Relaxed structures: I4/mcm W5Si3(101) on P6/mmm ScB2(0001)

2 cells of W5Si3(101) on 12 of ScB2(0001), with [010] along [1-210]; the film is strained by +0.9% and −1.7% in the plane and +0.5% along its normal. The learned potential PET-MAD placed the film on the substrate, for up to three pairs of terminations. DFT then relaxed up to 6 Å on each side of the interface, with the rest of the substrate held and the rest of the film rigid, and the same atoms of each slab alone.

The interface (96 B, 48 Sc, 36 Si and 60 W atoms), relaxed in r2SCAN+rVV10:
240
Lattice="-4.7149 -8.1665 0 9.4299 -5.4444 0 0 0 40.32" pbc="T T F"
Sc 3.137 -10.885 7.292
Sc 6.281 -10.885 7.292
Sc -1.578 -8.163 7.292
Sc 1.566 -8.163 7.292
Sc 4.709 -8.163 7.292
Sc 7.852 -8.163 7.292
Sc -0.006 -5.441 7.292
Sc 3.137 -5.441 7.292
Sc 6.281 -5.441 7.292
Sc 9.424 -5.441 7.292
Sc 1.566 -2.719 7.292
Sc 4.709 -2.719 7.292
B 4.711 -11.797 9
B 1.569 -9.983 9.002
B 4.712 -9.983 9.002
B -0.004 -9.075 9
B 3.139 -9.075 9
B 6.283 -9.075 9
B -3.146 -7.261 9.002
B -0.003 -7.261 9.002
B 3.141 -7.261 9.002
B 6.284 -7.261 9.002
B -1.576 -6.352 9
B 1.568 -6.352 9
B 4.711 -6.352 9
B 7.854 -6.352 9
B -1.574 -4.539 9.002
B 1.569 -4.539 9.002
B 4.712 -4.539 9.002
B 7.856 -4.539 9.002
B -0.004 -3.63 9
B 3.139 -3.63 9
B 6.283 -3.63 9
B -0.003 -1.816 9.002
B 3.141 -1.817 9.002
B 1.568 -0.908 9
Sc 4.715 -13.609 10.788
Sc 0 -10.887 10.788
Sc 3.143 -10.887 10.788
Sc 6.286 -10.887 10.788
Sc -1.572 -8.165 10.788
Sc 1.571 -8.165 10.788
Sc 4.714 -8.165 10.788
Sc 7.858 -8.165 10.788
Sc 0 -5.442 10.788
Sc 3.143 -5.442 10.788
Sc 6.286 -5.442 10.788
Sc 1.571 -2.72 10.788
B 4.715 -11.796 12.541
B 1.572 -9.981 12.541
B 4.715 -9.981 12.541
B 0 -9.074 12.541
B 3.143 -9.074 12.541
B 6.287 -9.074 12.541
B -3.143 -7.259 12.541
B 0 -7.259 12.541
B 3.143 -7.259 12.541
B 6.287 -7.259 12.541
B -1.572 -6.352 12.541
B 1.572 -6.352 12.541
B 4.715 -6.352 12.541
B 7.858 -6.352 12.541
B -1.572 -4.537 12.541
B 1.572 -4.537 12.541
B 4.715 -4.537 12.541
B 7.858 -4.537 12.541
B 0 -3.63 12.541
B 3.143 -3.63 12.541
B 6.287 -3.63 12.541
B 0 -1.815 12.541
B 3.143 -1.815 12.541
B 1.572 -0.907 12.541
Sc 3.143 -10.889 14.306
Sc -1.572 -8.166 14.306
Sc 1.572 -8.166 14.306
Sc 4.715 -8.166 14.306
Sc -3.143 -5.444 14.306
Sc 0 -5.444 14.306
Sc 3.143 -5.444 14.306
Sc 6.287 -5.444 14.306
Sc -1.572 -2.722 14.306
Sc 1.572 -2.722 14.306
Sc 4.715 -2.722 14.306
Sc 0 0 14.306
B 3.149 -12.701 16.032
B 6.288 -3.63 16.045
B 4.72 -11.793 16.063
B 1.569 -9.985 16.051
B 4.722 -9.976 16.062
B -0.003 -9.082 16.066
B 3.149 -9.067 16.059
B 6.286 -9.077 16.08
B -3.136 -7.259 16.072
B -0.005 -7.26 16.073
B 3.143 -7.255 16.073
B 6.287 -7.255 16.062
B -1.573 -6.355 16.079
B 1.572 -6.352 16.073
B 4.71 -6.351 16.061
B 7.862 -6.348 16.052
B -1.57 -4.543 16.081
B 1.564 -4.545 16.079
B 4.714 -4.54 16.057
B -0.001 -3.639 16.064
B 3.141 -3.64 16.063
B 0.002 -1.821 16.053
B 3.143 -1.822 16.063
B 1.575 -0.914 16.069
Sc 3.151 -10.861 17.788
Sc -4.688 -8.172 17.806
Sc -1.573 -8.196 17.841
Sc 1.556 -8.177 17.8
Sc 7.828 -8.153 17.815
Sc 6.288 -5.43 17.788
Sc 1.595 -2.742 17.823
Sc 4.698 -2.741 17.807
Sc 4.734 -8.147 17.855
Sc -0.006 -5.497 17.884
Sc -3.139 -5.441 17.876
Sc 3.143 -5.44 17.858
B -0.001 -3.616 19.27
B 3.182 -12.672 19.423
B 1.569 -11.786 19.439
B -0.008 -1.787 19.443
B 4.705 -11.788 19.522
B 1.545 -10.015 19.477
B 4.686 -9.982 19.494
B 3.142 -7.242 19.455
B 7.852 -6.308 19.472
B 4.751 -4.534 19.526
B -0.005 -9.17 19.573
B 3.103 -9.029 19.575
B -0.006 -7.387 19.606
B -3.155 -7.289 19.569
B 6.306 -7.191 19.569
B -1.553 -6.421 19.642
B 4.765 -6.334 19.622
B 3.17 -1.879 19.618
B 1.565 -0.935 19.593
B 1.552 -6.421 19.671
B 3.166 -3.692 19.677
B 6.283 -9.061 19.776
B 1.531 -4.567 19.809
B -1.518 -4.515 19.759
W 3.053 -10.843 20.962
W 9.382 -5.519 21.076
W 6.529 -5.267 21.088
W 4.695 -2.797 21.227
W 0.008 -5.964 21.334
W 0.147 -3.179 21.28
Si 4.827 -9.053 21.446
Si -2.484 -6.798 21.549
Si 2.285 -1.719 21.548
Si 0.642 -8.527 21.597
W 2.845 -7.381 21.614
Si 4.267 -5.438 21.636
W -2.244 -4.143 22.017
Si 7.802 -7.181 22.161
W 2.234 -4.4 22.317
W 4.857 -11.378 22.691
W -1.307 -8.411 23.245
W 5.544 -7.162 23.154
Si 2.206 -11.193 23.261
Si 0.004 -4.407 23.611
W 0.922 -6.807 23.68
W 7.968 -5.265 23.701
W 0.835 -1.986 23.735
W 3.126 -8.949 23.819
Si 3.317 -2.674 23.75
W 5.089 -4.485 23.941
Si 5.617 -9.462 23.975
W -1.952 -5.924 24.084
Si 3.393 -6.381 24.151
Si -3.603 -7.776 24.32
W 0.703 -9.648 24.636
W 7.759 -8.225 24.675
W 2.143 -4.448 25.296
W 4.48 -11.248 25.395
Si 6.371 -6.276 25.55
Si -0.63 -7.691 25.723
W -2.275 -9.559 25.968
W 4.799 -8.149 26.001
W 1.876 -7.311 26.007
W 8.887 -5.943 26.03
Si 4.239 -3.225 26.036
Si 6.615 -10.023 26.092
W 2.035 -12.053 26.191
W -0.279 -5.232 26.183
Si 2.819 -9.69 26.426
Si 0.462 -2.884 26.426
W -2.839 -7.024 26.828
W 4.233 -5.663 26.828
W 0.491 -9.516 27.5
W 7.563 -8.155 27.5
Si 4.263 -12.296 27.895
Si 1.905 -5.491 27.895
W 5.066 -9.96 28.145
W 2.708 -3.154 28.145
Si -1.852 -5.159 28.241
Si 5.22 -3.798 28.241
W 2.865 -7.867 28.272
W 0.508 -1.061 28.272
W -0.045 -7.016 28.374
W 7.027 -5.655 28.374
Si -1.67 -8.87 28.655
Si 5.402 -7.509 28.655
W 2.611 -10.728 29.036
W 0.253 -3.922 29.036
W -2.984 -6.945 29.666
W 4.088 -5.584 29.666
Si 1.29 -8.805 30.072
Si -1.068 -1.999 30.072
W -0.333 -10.652 30.272
W 6.739 -9.291 30.272
Si -0.853 -5.744 30.411
Si 6.219 -4.383 30.411
W 3.836 -8.423 30.515
W 1.479 -1.618 30.515
W 3.979 -13.158 30.598
W 1.622 -6.352 30.598
Si 4.749 -10.811 30.673
Si 2.392 -4.006 30.673
W -0.881 -8.158 31.269
W 6.191 -6.797 31.269
W 2.386 -10.688 31.87
W 0.028 -3.883 31.87
W -2.461 -5.625 32.279
W 4.611 -4.263 32.279
Si -3.083 -8.075 32.542
Si 3.989 -6.714 32.542
W 1.854 -8.036 32.566
W -0.503 -1.23 32.566
W 4.795 -9.249 32.695
W 2.438 -2.444 32.695
Si 0.155 -9.936 32.877
Si 7.227 -8.575 32.877
Si -0.045 -6.322 32.899
Si 7.027 -4.961 32.899
W 4.486 -11.842 33.039
W 2.128 -5.036 33.039

The strained slab of I4/mcm W5Si3(101) alone (36 Si and 60 W atoms), relaxed in r2SCAN+rVV10:
96
Lattice="-4.7149 -8.1665 0 9.4299 -5.4444 0 0 0 25.6" pbc="T T F"
W 2.55 -10.183 6.951
Si 4.749 -8.989 7.044
W 0.192 -3.377 6.951
Si 2.392 -2.183 7.044
Si 0.621 -8.525 7.051
Si 7.694 -7.164 7.051
Si -2.512 -6.745 7.074
Si 4.56 -5.384 7.074
W -0.081 -6.068 7.178
W 6.992 -4.707 7.178
W 2.804 -7.304 7.397
W 0.446 -0.498 7.397
W -2.263 -4.191 7.614
W 4.809 -2.83 7.614
W 4.687 -11.424 8.055
W 2.33 -4.618 8.055
W -1.392 -8.532 8.713
W 5.681 -7.171 8.713
Si 2.32 -11.323 9.211
Si -0.037 -4.517 9.211
W 3.134 -8.992 9.425
W 0.882 -6.931 9.352
W 7.955 -5.57 9.352
W 0.777 -2.187 9.425
Si 5.604 -9.562 9.519
Si 3.247 -2.757 9.519
W -2.015 -6.013 9.658
W 5.057 -4.652 9.658
Si -3.642 -7.87 9.818
Si 3.431 -6.509 9.818
W 0.691 -9.705 10.312
W -1.666 -2.9 10.312
W 4.492 -11.391 10.914
W 2.135 -4.586 10.914
Si -0.661 -7.779 11.277
Si 6.411 -6.418 11.277
W 4.806 -8.271 11.606
W 2.448 -1.465 11.606
Si 6.601 -10.139 11.697
W 1.878 -7.41 11.659
W 8.95 -6.049 11.659
Si 4.244 -3.334 11.697
W -0.296 -5.356 11.811
W 6.777 -3.995 11.811
Si 2.831 -9.801 12.061
Si 0.473 -2.995 12.061
W -2.828 -7.135 12.462
W 4.245 -5.774 12.462
W 0.502 -9.627 13.134
W 7.575 -8.265 13.134
Si 4.274 -12.407 13.53
Si 1.917 -5.601 13.53
W 5.077 -10.07 13.779
W 2.72 -3.265 13.779
W 2.877 -7.978 13.907
Si -1.841 -5.269 13.876
Si 5.232 -3.908 13.876
W 0.519 -1.172 13.907
W -0.034 -7.127 14.008
W 7.039 -5.766 14.008
Si -1.659 -8.981 14.289
Si 5.413 -7.62 14.289
W 2.622 -10.839 14.671
W 0.265 -4.033 14.671
W -2.973 -7.056 15.3
W 4.1 -5.695 15.3
Si 1.301 -8.916 15.707
Si -1.057 -2.11 15.707
W 6.751 -9.402 15.907
W 4.393 -2.596 15.907
Si -0.842 -5.855 16.046
Si 6.231 -4.494 16.046
W 3.848 -8.534 16.15
W 1.49 -1.728 16.15
W 1.633 -6.463 16.233
W 8.706 -5.102 16.233
Si 4.761 -10.922 16.307
Si 2.403 -4.117 16.307
W -0.87 -8.269 16.903
W 6.203 -6.908 16.903
W 2.397 -10.799 17.504
W 0.04 -3.994 17.504
W -2.45 -5.735 17.914
W 4.622 -4.374 17.914
Si -3.072 -8.186 18.177
W 1.866 -8.147 18.2
Si 4 -6.825 18.177
W -0.492 -1.341 18.2
W 4.807 -9.36 18.329
W 2.449 -2.555 18.329
Si 0.166 -10.047 18.511
Si 7.239 -8.686 18.511
Si -0.034 -6.433 18.533
Si 7.038 -5.072 18.533
W 4.497 -11.953 18.674
W 2.139 -5.147 18.674

The interface (96 B, 48 Sc, 36 Si and 60 W atoms), relaxed in r2SCAN+rVV10:
240
Lattice="-4.7149 -8.1665 0 9.4299 -5.4444 0 0 0 40.32" pbc="T T F"
Sc 3.137 -10.885 7.147
Sc 6.281 -10.885 7.147
Sc -1.578 -8.163 7.147
Sc 1.566 -8.163 7.147
Sc 4.709 -8.163 7.147
Sc 7.852 -8.163 7.147
Sc -0.006 -5.441 7.147
Sc 3.137 -5.441 7.147
Sc 6.281 -5.441 7.147
Sc 9.424 -5.441 7.147
Sc 1.566 -2.719 7.147
Sc 4.709 -2.719 7.147
B 4.711 -11.797 8.855
B 1.569 -9.983 8.857
B 4.712 -9.983 8.857
B -0.004 -9.075 8.855
B 3.139 -9.075 8.855
B 6.283 -9.075 8.855
B -3.146 -7.261 8.857
B -0.003 -7.261 8.857
B 3.141 -7.261 8.857
B 6.284 -7.261 8.857
B -1.576 -6.352 8.855
B 1.568 -6.352 8.855
B 4.711 -6.352 8.855
B 7.854 -6.352 8.855
B -1.574 -4.539 8.857
B 1.569 -4.539 8.857
B 4.712 -4.539 8.857
B 7.856 -4.539 8.857
B -0.004 -3.63 8.855
B 3.139 -3.63 8.855
B 6.283 -3.63 8.855
B -0.003 -1.816 8.857
B 3.141 -1.817 8.857
B 1.568 -0.908 8.855
Sc 4.715 -13.609 10.643
Sc 0 -10.887 10.643
Sc 3.143 -10.887 10.643
Sc 6.286 -10.887 10.643
Sc -1.572 -8.165 10.643
Sc 1.571 -8.165 10.643
Sc 4.714 -8.165 10.643
Sc 7.858 -8.165 10.643
Sc 0 -5.442 10.643
Sc 3.143 -5.442 10.643
Sc 6.286 -5.442 10.643
Sc 1.571 -2.72 10.643
B 4.715 -11.796 12.396
B 1.572 -9.981 12.396
B 4.715 -9.981 12.396
B 0 -9.074 12.396
B 3.143 -9.074 12.396
B 6.287 -9.074 12.396
B -3.143 -7.259 12.396
B 0 -7.259 12.396
B 3.143 -7.259 12.396
B 6.287 -7.259 12.396
B -1.572 -6.352 12.396
B 1.572 -6.352 12.396
B 4.715 -6.352 12.396
B 7.858 -6.352 12.396
B -1.572 -4.537 12.396
B 1.572 -4.537 12.396
B 4.715 -4.537 12.396
B 7.858 -4.537 12.396
B 0 -3.63 12.396
B 3.143 -3.63 12.396
B 6.287 -3.63 12.396
B 0 -1.815 12.396
B 3.143 -1.815 12.396
B 1.572 -0.907 12.396
Sc 3.143 -10.889 14.161
Sc -1.572 -8.166 14.161
Sc 1.572 -8.166 14.161
Sc 4.715 -8.166 14.161
Sc -3.143 -5.444 14.161
Sc 0 -5.444 14.161
Sc 3.143 -5.444 14.161
Sc 6.287 -5.444 14.161
Sc -1.572 -2.722 14.161
Sc 1.572 -2.722 14.161
Sc 4.715 -2.722 14.161
Sc 0 0 14.161
B 4.72 -11.801 15.893
B -1.571 -9.969 15.926
B 1.567 -9.982 15.895
B 4.717 -9.986 15.889
B -3.14 -9.069 15.93
B -0.006 -9.065 15.92
B 3.142 -9.077 15.895
B 6.29 -9.078 15.912
B -3.136 -7.259 15.934
B -0.005 -7.253 15.932
B 3.137 -7.252 15.907
B 6.286 -7.255 15.916
B -1.564 -6.351 15.945
B 7.859 -6.353 15.924
B 1.566 -6.343 15.932
B 4.712 -6.345 15.916
B -1.562 -4.541 15.93
B 4.709 -4.539 15.923
B 7.857 -4.547 15.903
B 0.003 -3.634 15.937
B 3.143 -3.634 15.916
B 6.281 -3.637 15.897
B 0.003 -1.814 15.905
B 1.565 -4.541 15.953
Sc 3.143 -10.926 17.608
Sc 4.708 -8.162 17.608
Sc 4.72 -13.594 17.686
Sc 1.57 -8.155 17.66
Sc 7.842 -8.172 17.674
Sc 3.142 -5.462 17.726
Sc -3.136 -5.442 17.686
Sc 6.268 -5.444 17.718
Sc 1.605 -2.713 17.666
Sc 4.706 -2.726 17.654
Sc -1.579 -8.158 17.762
Sc 0.002 -5.423 17.802
B 0.046 -1.861 19.102
B 1.61 -10.055 19.241
B 3.157 -9.166 19.232
B 4.683 -9.982 19.257
B 6.224 -7.269 19.313
B 3.167 -3.618 19.252
B 6.281 -3.631 19.345
B 3.088 -12.663 19.375
B 4.718 -11.752 19.376
B 0.064 -9.076 19.365
B 6.219 -9.013 19.364
B 3.171 -7.324 19.376
B -1.521 -9.96 19.526
B 0.022 -7.273 19.497
B -3.146 -7.165 19.504
B 1.64 -6.392 19.485
B -1.592 -6.32 19.492
B 7.721 -6.332 19.495
B -1.623 -4.552 19.453
B 4.705 -6.407 19.582
B 4.696 -4.546 19.583
B -3.159 -8.974 19.662
B 1.668 -4.532 19.747
B -0.001 -3.657 19.688
W 1.765 -8.38 20.76
W 3.134 -10.888 20.874
W 6.003 -10.537 20.985
W -0.263 -1.752 21.072
W 3.412 -3.326 21.305
W -1.05 -8.672 21.354
W 3.277 -6.1 21.372
W 6.261 -7.266 21.544
Si 7.719 -5.197 21.487
Si -1.463 -3.789 21.57
W -3.916 -7.623 21.662
Si 0.578 -6.519 21.776
Si 0.834 -10.313 21.906
W 0.993 -4.059 22.085
Si 4.233 -8.752 22.185
Si 1.825 -1.765 22.515
W 5.587 -4.532 22.599
W -1.548 -5.961 22.892
W 1.865 -8.39 23.392
Si 5.423 -11.169 23.495
W -0.618 -1.64 23.575
Si 3.23 -4.407 23.697
W 6.361 -8.867 23.933
W 4.149 -6.756 23.892
Si 1.906 -10.856 24.012
W -0.643 -10.196 24.041
W -2.922 -8.01 24.064
Si -0.573 -4.045 24.126
W 3.616 -12.697 24.274
W 1.281 -5.902 24.256
Si 6.601 -6.368 24.368
Si -0.361 -7.762 24.465
W 3.946 -9.599 24.864
W 1.596 -2.824 24.901
W 5.398 -4.439 25.518
W -1.676 -5.814 25.614
Si 2.636 -7.654 25.909
Si 0.271 -0.865 25.951
W 1.02 -9.544 26.171
W -1.378 -2.74 26.205
Si 2.793 -11.384 26.29
W -1.921 -8.661 26.289
W 5.151 -7.3 26.289
Si 0.435 -4.579 26.29
W 5.297 -12.021 26.408
W 2.94 -5.215 26.408
Si 6.1 -9.684 26.654
Si 3.742 -2.878 26.654
W 0.441 -7.018 27.055
W 7.514 -5.657 27.055
W 3.771 -9.51 27.727
W 1.414 -2.704 27.727
Si -1.887 -6.846 28.123
Si 5.186 -5.484 28.123
W 1.274 -11.312 28.392
W -1.083 -4.506 28.392
Si 3.784 -11.956 28.475
W -0.934 -9.228 28.481
W 6.139 -7.867 28.481
Si 1.426 -5.15 28.475
W -3.843 -8.364 28.603
W 3.229 -7.003 28.603
Si 1.602 -8.842 28.846
Si -0.755 -2.037 28.846
W 5.883 -10.713 29.268
W 3.525 -3.908 29.268
W 0.282 -6.919 29.927
W 7.354 -5.558 29.927
Si 4.557 -8.787 30.304
Si 2.2 -1.982 30.304
W 2.971 -10.644 30.505
W 0.614 -3.838 30.505
Si 4.795 -12.554 30.659
W 0.084 -9.752 30.689
W 7.156 -8.391 30.689
Si 2.437 -5.749 30.659
W -2.166 -7.711 30.766
W 4.906 -6.35 30.766
Si -1.4 -5.363 31.058
Si 5.673 -4.002 31.058
W 2.375 -8.154 31.543
W 0.017 -1.349 31.543
W 5.639 -10.608 32.026
W 3.281 -3.803 32.026
W 3.213 -12.3 32.513
W 0.855 -5.494 32.513
Si 0.047 -7.899 32.602
Si 7.119 -6.538 32.602
W 1.034 -10.405 32.844
W -1.921 -9.442 32.756
W 5.151 -8.081 32.756
W -1.324 -3.599 32.844
Si -3.679 -7.575 32.985
Si 3.393 -6.214 32.985
Si 3.463 -9.883 33.186
Si 1.106 -3.077 33.186

The strained slab of I4/mcm W5Si3(101) alone (36 Si and 60 W atoms), relaxed in r2SCAN+rVV10:
96
Lattice="-4.7149 -8.1665 0 9.4299 -5.4444 0 0 0 25.6" pbc="T T F"
W 1.816 -8.367 6.625
W -0.54 -1.562 6.625
W 5.777 -10.163 7.238
Si 0.543 -6.314 7.163
Si 7.616 -4.953 7.164
W 3.419 -3.357 7.239
Si 0.896 -10.467 7.33
Si -1.462 -3.662 7.33
Si 4.121 -8.313 7.48
Si 1.764 -1.508 7.48
W -4.074 -7.374 7.561
W 2.998 -6.013 7.561
W -0.782 -8.488 7.71
W 6.29 -7.127 7.71
W 3.355 -10.718 7.91
W 0.997 -3.913 7.91
W -1.557 -5.923 8.48
W 5.516 -4.562 8.48
W 1.872 -8.376 9.117
W -0.485 -1.571 9.117
Si 5.556 -11.194 9.571
Si 3.199 -4.389 9.571
W -2.952 -8.159 9.75
W 4.12 -6.798 9.75
Si 1.795 -10.831 9.846
W -0.679 -10.217 9.752
W 6.394 -8.856 9.752
Si -0.562 -4.025 9.846
W 3.584 -12.688 10.004
W 1.226 -5.883 10.004
Si -0.406 -7.75 10.203
Si 6.667 -6.389 10.203
W 3.934 -9.609 10.668
W 1.577 -2.804 10.668
W -1.702 -5.84 11.321
W 5.37 -4.479 11.321
Si 2.599 -7.675 11.686
Si 0.241 -0.87 11.686
W 0.975 -9.546 11.943
W -1.383 -2.741 11.943
Si 2.766 -11.402 12.054
W -1.948 -8.678 12.053
W 5.124 -7.317 12.053
Si 0.409 -4.596 12.054
W 5.27 -12.039 12.172
W 2.913 -5.233 12.172
Si 6.073 -9.701 12.418
Si 3.716 -2.896 12.418
W 0.415 -7.036 12.82
W 7.487 -5.675 12.82
W 3.745 -9.527 13.492
W 1.387 -2.722 13.492
Si -1.913 -6.863 13.887
Si 5.159 -5.502 13.887
Si 3.757 -11.973 14.239
W 1.247 -11.329 14.156
W -0.96 -9.246 14.246
W 6.112 -7.885 14.246
Si 1.399 -5.168 14.239
W -1.11 -4.524 14.156
W -3.87 -8.381 14.367
W 3.203 -7.02 14.367
Si 1.576 -8.86 14.611
Si -0.782 -2.054 14.611
W 5.856 -10.731 15.032
W 3.498 -3.925 15.032
W 0.255 -6.937 15.691
W 7.328 -5.576 15.691
Si 4.53 -8.805 16.069
Si 2.173 -2 16.069
W 2.944 -10.662 16.269
W 0.587 -3.856 16.269
Si 4.768 -12.572 16.424
Si 2.411 -5.766 16.424
W 0.057 -9.77 16.454
W 7.129 -8.408 16.454
W -2.193 -7.729 16.531
W 4.88 -6.368 16.531
Si -1.426 -5.381 16.822
Si 5.646 -4.02 16.822
W 2.348 -8.172 17.308
W -0.009 -1.367 17.308
W 5.612 -10.626 17.79
W 3.255 -3.821 17.79
W 3.186 -12.317 18.278
W 0.828 -5.512 18.278
Si 0.02 -7.917 18.367
Si 7.092 -6.556 18.367
W -1.948 -9.46 18.52
W 5.124 -8.098 18.52
W 1.007 -10.422 18.608
W -1.351 -3.617 18.608
Si -3.706 -7.592 18.749
Si 3.367 -6.231 18.749
Si 3.436 -9.9 18.951
Si 1.079 -3.095 18.951

The interface (96 B, 48 Sc, 36 Si and 60 W atoms), relaxed in r2SCAN+rVV10:
240
Lattice="-4.7149 -8.1665 0 9.4299 -5.4444 0 0 0 40.32" pbc="T T F"
Sc 3.137 -10.885 7.11
Sc 6.281 -10.885 7.11
Sc -1.578 -8.163 7.11
Sc 1.566 -8.163 7.11
Sc 4.709 -8.163 7.11
Sc 7.852 -8.163 7.11
Sc -0.006 -5.441 7.11
Sc 3.137 -5.441 7.11
Sc 6.281 -5.441 7.11
Sc 9.424 -5.441 7.11
Sc 1.566 -2.719 7.11
Sc 4.709 -2.719 7.11
B 4.711 -11.797 8.818
B 1.569 -9.983 8.819
B 4.712 -9.983 8.819
B -0.004 -9.075 8.818
B 3.139 -9.075 8.818
B 6.283 -9.075 8.818
B -3.146 -7.261 8.819
B -0.003 -7.261 8.819
B 3.141 -7.261 8.819
B 6.284 -7.261 8.819
B -1.576 -6.352 8.818
B 1.568 -6.352 8.818
B 4.711 -6.352 8.818
B 7.854 -6.352 8.818
B -1.574 -4.539 8.819
B 1.569 -4.539 8.819
B 4.712 -4.539 8.819
B 7.856 -4.539 8.819
B -0.004 -3.63 8.818
B 3.139 -3.63 8.818
B 6.283 -3.63 8.818
B -0.003 -1.816 8.819
B 3.141 -1.817 8.819
B 1.568 -0.908 8.818
Sc 4.715 -13.609 10.606
Sc 0 -10.887 10.606
Sc 3.143 -10.887 10.606
Sc 6.286 -10.887 10.606
Sc -1.572 -8.165 10.606
Sc 1.571 -8.165 10.606
Sc 4.714 -8.165 10.606
Sc 7.858 -8.165 10.606
Sc 0 -5.442 10.606
Sc 3.143 -5.442 10.606
Sc 6.286 -5.442 10.606
Sc 1.571 -2.72 10.606
B 4.715 -11.796 12.359
B 1.572 -9.981 12.359
B 4.715 -9.981 12.359
B 0 -9.074 12.359
B 3.143 -9.074 12.359
B 6.287 -9.074 12.359
B -3.143 -7.259 12.359
B 0 -7.259 12.359
B 3.143 -7.259 12.359
B 6.287 -7.259 12.359
B -1.572 -6.352 12.359
B 1.572 -6.352 12.359
B 4.715 -6.352 12.359
B 7.858 -6.352 12.359
B -1.572 -4.537 12.359
B 1.572 -4.537 12.359
B 4.715 -4.537 12.359
B 7.858 -4.537 12.359
B 0 -3.63 12.359
B 3.143 -3.63 12.359
B 6.287 -3.63 12.359
B 0 -1.815 12.359
B 3.143 -1.815 12.359
B 1.572 -0.907 12.359
Sc 3.143 -10.889 14.124
Sc -1.572 -8.166 14.124
Sc 1.572 -8.166 14.124
Sc 4.715 -8.166 14.124
Sc -3.143 -5.444 14.124
Sc 0 -5.444 14.124
Sc 3.143 -5.444 14.124
Sc 6.287 -5.444 14.124
Sc -1.572 -2.722 14.124
Sc 1.572 -2.722 14.124
Sc 4.715 -2.722 14.124
Sc 0 0 14.124
B 3.154 -12.702 15.896
B 4.723 -11.788 15.893
B 1.571 -9.981 15.88
B 4.721 -9.975 15.887
B -3.147 -9.067 15.901
B -0.003 -9.076 15.876
B 3.142 -9.076 15.872
B 6.293 -9.065 15.883
B -0.005 -7.264 15.878
B 3.138 -7.266 15.882
B 6.293 -7.253 15.868
B -3.14 -7.248 15.904
B 1.567 -6.357 15.89
B 4.717 -6.353 15.878
B -1.571 -6.345 15.886
B 7.867 -6.339 15.876
B -1.57 -4.529 15.885
B 1.57 -4.541 15.872
B 4.714 -4.548 15.875
B 0.001 -3.623 15.865
B 3.135 -3.639 15.873
B 6.289 -3.632 15.878
B 0.006 -1.801 15.871
B 3.141 -1.814 15.876
Sc 3.158 -10.897 17.641
Sc 4.722 -8.14 17.625
Sc 7.884 -8.119 17.62
Sc 3.129 -5.486 17.63
Sc -0.004 -5.435 17.634
Sc 6.282 -5.44 17.637
Sc 4.698 -2.765 17.597
Sc 1.577 -2.727 17.637
Sc 4.731 -13.562 17.686
Sc -1.59 -8.161 17.654
Sc 1.555 -8.195 17.674
Sc -3.122 -5.412 17.698
B 4.733 -9.901 19.235
B 1.534 -10.058 19.336
B -0.031 -9.147 19.3
B 3.101 -9.093 19.347
B 6.336 -7.205 19.348
B -1.514 -6.311 19.332
B 1.558 -4.575 19.299
B 4.708 -4.589 19.328
B 3.123 -3.704 19.318
B 0.031 -3.588 19.328
B 3.126 -1.897 19.289
B 0.063 -1.805 19.301
B 3.131 -12.684 19.393
B 6.354 -9.016 19.35
B 0.018 -7.27 19.397
B 1.555 -6.379 19.364
B 7.87 -6.266 19.357
B -1.534 -4.463 19.388
B 6.264 -3.69 19.353
B 4.665 -11.679 19.524
B 3.06 -7.284 19.487
B 4.681 -6.4 19.463
B 1.586 -0.95 19.468
B -3.043 -7.319 19.679
W 1.448 -8.421 20.895
W 1.698 -2.871 20.948
W -1.339 -2.421 20.932
W 6.133 -5.423 21.033
Si -1.008 -9.403 21.172
Si 3.631 -4.622 21.173
Si 5.799 -11.655 21.302
Si 1.98 -11.111 21.303
W 4.13 -9.903 21.346
Si 5.715 -8.079 21.277
W -1.122 -6.812 21.442
Si -0.051 -4.571 21.719
W -3.324 -8.578 22.033
W 3.64 -7.029 21.977
Si 8.284 -5.643 22.549
W -2.474 -4.427 22.758
W 4.675 -2.901 22.837
Si 1.337 -6.99 23.031
W 2.244 -9.423 23.3
W 2.171 -4.641 23.321
W -0.183 -2.525 23.32
Si 4.677 -5.32 23.389
W 4.458 -11.615 23.472
W 6.497 -7.119 23.542
Si -2.49 -6.743 23.542
W -0.597 -8.522 23.616
Si 4.795 -9.02 23.782
Si 2.399 -2.206 23.755
W -0.313 -5.476 24.219
W 6.814 -4.192 24.164
W -3.591 -8.494 24.932
W 3.495 -7.105 24.89
Si -1.685 -3.513 25.188
Si 0.709 -10.355 25.261
W 3.789 -4.04 25.528
W 6.162 -10.813 25.566
W 3.208 -9.964 25.586
Si 5.604 -5.885 25.633
W 0.843 -3.161 25.586
W 1.05 -7.883 25.739
Si -1.475 -7.248 25.662
W 8.12 -6.539 25.777
Si 4.18 -12.351 26.018
Si 1.822 -5.53 25.976
W -1.485 -9.684 26.398
W 5.587 -8.323 26.398
W -0.513 -5.37 27.07
W 6.56 -4.009 27.07
Si 3.259 -8.151 27.466
Si 0.902 -1.345 27.466
W -3.01 -7.175 27.715
W 4.062 -5.814 27.715
W 4.206 -10.535 27.832
Si -0.505 -7.81 27.834
Si 6.567 -6.449 27.834
W 1.849 -3.729 27.832
W 1.298 -9.667 27.953
W -1.06 -2.862 27.953
Si -2.701 -4.722 28.171
Si 4.372 -3.361 28.171
W 1.606 -6.587 28.588
W 8.678 -5.226 28.588
W -1.638 -9.607 29.242
W 5.434 -8.246 29.242
Si 2.647 -11.478 29.649
Si 0.29 -4.672 29.649
W -1.343 -6.518 29.865
W 5.729 -5.157 29.865
Si 0.482 -8.379 30.007
Si 7.554 -7.018 30.007
W 5.211 -11.093 30.073
W 2.853 -4.288 30.073
W 2.955 -9.036 30.17
W 0.598 -2.231 30.17
Si -3.304 -8.044 30.301
Si 3.768 -6.683 30.301
W 0.435 -10.82 30.762
W -1.923 -4.014 30.762
W 1.428 -6.464 31.406
W 8.501 -5.103 31.406
W -1.12 -8.396 31.918
W 5.952 -7.035 31.918
Si 5.141 -9.433 32.076
Si 2.784 -2.627 32.076
W 3.024 -10.763 32.195
W 0.667 -3.957 32.195
W -3.156 -6.321 32.294
W 3.917 -4.96 32.294
Si 1.376 -8.788 32.435
Si -0.981 -1.983 32.435
W 3.534 -7.586 32.686
W 1.176 -0.781 32.686
Si -0.671 -6.063 32.78
Si 6.402 -4.702 32.78
W 0.325 -10.836 33.237
W -2.033 -4.03 33.237
